Relaxed point defects in CdLiAl3As4 (P-43m)

Each is one defect in a periodic cell, named by the atoms that it adds and removes. Nearby atoms may have rearranged, and its site needn't be the most stable one. Unless it was free, the lattice is the bulk crystal's, which may come from another functional.

One Cd vacancy (Al24As32Cd7Li8, net moment 1.6 μB), relaxed in r2SCAN:
71
Lattice="11.6967 0 0 0 11.6967 0 11.6967 11.6967 11.6967" pbc="T T T"
Cd 5.844 0 0
Al 2.868 2.871 0.006
Cd 5.845 5.848 0
Cd 11.693 5.848 0
Al 8.822 8.825 0.006
As 13.085 1.391 1.391
As 10.302 10.305 1.392
As 7.35 1.501 1.501
As 4.329 4.332 1.492
As 10.192 4.343 1.501
As 7.361 7.364 1.492
As 13.195 7.353 1.501
As 4.34 10.195 1.502
Al 5.836 2.919 2.919
Li 8.77 2.923 2.923
Al 11.699 2.872 2.872
Li 14.568 2.874 2.874
Al 14.612 5.839 2.919
Al 8.775 5.858 2.919
Al 5.855 8.778 2.919
Li 8.819 8.822 2.874
Al 11.688 8.825 2.872
Li 14.617 8.773 2.923
Al 8.822 11.691 2.872
Al 14.565 11.702 2.871
As 7.346 4.348 4.348
As 13.186 4.332 4.332
As 16.041 7.349 4.348
As 10.201 7.364 4.332
As 7.361 10.204 4.332
As 13.195 10.195 4.344
As 10.192 13.198 4.343
As 16.026 13.189 4.332
Cd 11.694 5.848 5.848
Cd 17.542 5.848 5.848
Al 8.775 8.778 5.839
Cd 11.693 11.697 5.848
Cd 17.542 11.697 5.848
Al 14.612 14.615 5.839
Al 14.612 8.778 5.858
Al 8.775 14.615 5.858
As 19.043 7.349 7.349
As 16.041 16.044 7.349
As 13.186 7.365 7.365
As 10.192 10.195 7.353
As 16.026 10.204 7.365
As 13.195 13.198 7.353
As 19.058 13.189 7.364
As 10.201 16.029 7.364
Al 11.699 8.825 8.825
Li 14.568 8.822 8.822
Al 17.532 8.778 8.778
Li 20.467 8.774 8.774
Al 14.565 11.691 8.825
Al 20.518 11.702 8.825
Al 11.688 14.568 8.825
Li 14.617 14.62 8.773
Al 17.551 14.615 8.778
Li 20.515 14.571 8.822
Al 20.471 17.535 8.778
Al 14.612 17.555 8.778
As 19.046 10.196 10.196
As 16.037 13.198 10.195
As 13.195 16.04 10.195
As 19.058 16.029 10.204
As 21.889 19.05 10.195
As 16.026 19.061 10.204
As 13.085 10.305 10.305
As 21.998 13.088 10.305
Al 20.518 14.568 11.691
Al 14.565 20.522 11.691
